Relaxed structures: P63/mmc BaAgP(11-20) on P63/mmc Li3As(10-10)

1 cell of BaAgP(11-20) on 2 of Li3As(10-10), with [1-100] along [0001]; the film is strained by −0.2% and −2.0% in the plane and +0.8% along its normal. The learned potential PET-MAD placed the film on the substrate, for up to three pairs of terminations. DFT then relaxed up to 6 Å on each side of the interface, with the rest of the substrate held and the rest of the film rigid, and the same atoms of each slab alone.

The interface (20 Ag, 24 As, 20 Ba, 72 Li and 20 P atoms), relaxed in r2SCAN+rVV10:
156
Lattice="0 7.748 0 -8.6899 0 0 0 0 57.6" pbc="T T F"
Li -8.683 5.811 6.783
Li -4.338 5.811 6.783
As -6.512 5.806 8.03
As -2.167 5.806 8.03
Li -6.515 0.576 8.09
Li -2.17 0.576 8.09
Li -6.52 3.29 8.09
Li -2.175 3.29 8.09
As -8.688 1.934 9.106
As -4.343 1.934 9.106
Li -4.349 4.53 9.247
Li -0.004 4.53 9.247
Li -8.687 7.086 9.251
Li -4.342 7.086 9.251
Li -6.517 1.93 10.453
Li -2.172 1.93 10.453
Li -6.516 5.807 10.504
Li -2.171 5.807 10.504
Li -4.347 0.654 11.714
Li -0.002 0.654 11.714
Li -4.346 3.219 11.712
Li -0.001 3.219 11.712
As -8.688 5.811 11.739
As -4.343 5.811 11.739
As -6.517 1.937 12.957
As -2.172 1.937 12.957
Li -6.517 4.527 12.957
Li -2.172 4.527 12.957
Li -6.517 7.095 12.957
Li -2.172 7.095 12.957
Li -4.345 1.937 14.211
Li 0 1.937 14.211
Li -4.345 5.811 14.211
Li 0 5.811 14.211
Li -6.517 0.653 15.465
Li -2.172 0.653 15.465
Li -6.517 3.221 15.465
Li -2.172 3.221 15.465
As -6.517 5.811 15.465
As -2.172 5.811 15.465
As -4.345 1.937 16.72
As 0 1.937 16.72
Li -4.345 4.527 16.72
Li 0 4.527 16.72
Li -4.345 7.095 16.72
Li 0 7.095 16.72
Li -6.517 1.937 17.974
Li -2.172 1.937 17.974
Li -6.517 5.811 17.974
Li -2.172 5.811 17.974
Li -4.345 0.653 19.228
Li 0 0.653 19.228
Li -4.345 3.221 19.228
Li 0 3.221 19.228
As -4.345 5.811 19.228
As 0 5.811 19.228
As -6.517 1.937 20.482
As -2.172 1.937 20.482
Li -6.517 4.527 20.482
Li -2.172 4.527 20.482
Li -6.517 7.095 20.482
Li -2.172 7.095 20.482
Li -4.345 1.937 21.737
Li 0 1.937 21.737
Li -4.345 5.811 21.737
Li 0 5.811 21.737
Li -6.517 0.653 22.991
Li -2.172 0.653 22.991
Li -6.517 3.221 22.991
Li -2.172 3.221 22.991
As -6.517 5.811 22.991
As -2.172 5.811 22.991
As -4.343 1.935 24.223
As 0 1.936 24.223
Li -4.266 4.525 24.248
Li -0.078 4.526 24.248
Li -8.612 7.094 24.244
Li -4.422 7.093 24.244
Li -6.516 1.845 25.445
Li -2.171 2.022 25.449
Li -6.518 5.564 25.477
Li -2.172 6.056 25.477
Li -8.673 0.682 26.749
Li -4.36 0.679 26.751
Li -4.33 3.183 26.752
Li -0.011 3.185 26.754
As -4.345 5.807 26.771
As 0 5.809 26.771
Li -2.172 4.632 27.672
Li -6.518 6.982 27.679
As -6.516 1.687 27.901
As -2.171 2.18 27.91
Li -6.511 4.252 28.091
Li -2.168 7.358 28.094
Li -4.341 5.798 29.323
Li -0.001 5.793 29.323
Ba -8.686 1.919 30.287
Ba -4.346 1.919 30.287
P -6.516 4.692 30.496
P -2.172 6.892 30.494
Ag -2.172 4.446 30.677
Ag -6.516 7.131 30.694
Ag -2.172 0.558 32.692
Ag -6.516 3.278 32.696
P -6.517 0.751 32.756
P -2.172 3.087 32.753
Ba -4.341 5.79 32.827
Ba -0.002 5.789 32.826
Ba -4.343 1.916 34.978
Ba 0 1.916 34.978
P -6.517 4.516 35.014
Ag -2.172 4.472 35.005
Ag -6.518 7.108 35.003
P -2.171 7.066 35.014
P -6.517 0.625 37.257
Ag -2.172 0.625 37.257
Ag -6.517 3.208 37.257
P -2.172 3.208 37.257
Ba -4.344 5.791 37.257
Ba 0.001 5.791 37.257
Ba -4.344 1.917 39.516
Ba 0.001 1.917 39.516
P -6.517 4.499 39.516
Ag -2.172 4.499 39.516
Ag -6.517 7.082 39.516
P -2.172 7.082 39.516
P -6.517 0.625 41.776
Ag -2.172 0.625 41.776
Ag -6.517 3.208 41.776
P -2.172 3.208 41.776
Ba -4.344 5.791 41.776
Ba 0.001 5.791 41.776
Ba -4.344 1.917 44.035
Ba 0.001 1.917 44.035
P -6.517 4.499 44.035
Ag -2.172 4.499 44.035
Ag -6.517 7.082 44.035
P -2.172 7.082 44.035
P -6.517 0.625 46.294
Ag -2.172 0.625 46.294
Ag -6.517 3.208 46.294
P -2.172 3.208 46.294
Ba -4.344 5.791 46.294
Ba 0.001 5.791 46.294
Ba -4.343 1.916 48.52
Ba 0.001 1.918 48.526
Ag -2.172 4.475 48.519
Ag -6.515 7.112 48.516
P -6.517 4.534 48.628
P -2.172 7.051 48.626
Ag -2.166 0.972 50.569
Ag -6.503 2.861 50.568
P -6.534 0.428 50.795
P -2.188 3.405 50.799
Ba -4.345 5.796 50.855
Ba -0.002 5.785 50.855

The strained slab of P63/mmc BaAgP(11-20) alone (20 Ag, 20 Ba and 20 P atoms), relaxed in r2SCAN+rVV10:
60
Lattice="0 7.748 0 -8.6899 0 0 0 0 33.6" pbc="T T F"
Ba -8.688 1.907 6.614
Ba -4.343 1.916 6.614
P -6.526 4.304 6.683
P -2.181 7.265 6.682
Ag -2.166 4.831 6.89
Ag -6.509 6.739 6.89
P -6.515 0.658 8.816
P -2.17 3.164 8.816
Ag -2.172 0.596 8.947
Ag -6.516 3.227 8.948
Ba -8.687 5.786 8.93
Ba -4.342 5.784 8.931
Ba -8.688 1.91 11.139
Ba -4.343 1.911 11.139
Ag -2.169 4.485 11.139
Ag -6.514 7.085 11.139
P -6.517 4.484 11.185
P -2.172 7.086 11.184
P -6.516 0.619 13.404
Ag -2.171 0.619 13.404
Ag -6.516 3.202 13.404
P -2.171 3.202 13.404
Ba -8.688 5.785 13.404
Ba -4.343 5.785 13.404
Ba -8.688 1.91 15.663
Ba -4.343 1.91 15.663
P -6.516 4.493 15.663
Ag -2.171 4.493 15.663
Ag -6.516 7.076 15.663
P -2.171 7.076 15.663
P -6.516 0.619 17.922
Ag -2.171 0.619 17.922
Ag -6.516 3.202 17.922
P -2.171 3.202 17.922
Ba -8.688 5.785 17.922
Ba -4.343 5.785 17.922
Ba -8.688 1.91 20.182
Ba -4.343 1.91 20.182
P -6.516 4.493 20.182
Ag -2.171 4.493 20.182
Ag -6.516 7.076 20.182
P -2.171 7.076 20.182
P -6.516 0.619 22.441
Ag -2.171 0.619 22.441
Ag -6.516 3.202 22.441
P -2.171 3.202 22.441
Ba -8.688 5.785 22.441
Ba -4.343 5.785 22.441
Ba -8.688 1.912 24.673
Ba -4.342 1.91 24.667
Ag -2.171 4.469 24.666
Ag -6.514 7.106 24.663
P -6.516 4.528 24.776
P -2.171 7.045 24.773
Ag -2.165 0.966 26.716
Ag -6.502 2.855 26.715
P -6.533 0.421 26.942
P -2.187 3.399 26.946
Ba -4.344 5.79 27.002
Ba -0.001 5.779 27.002
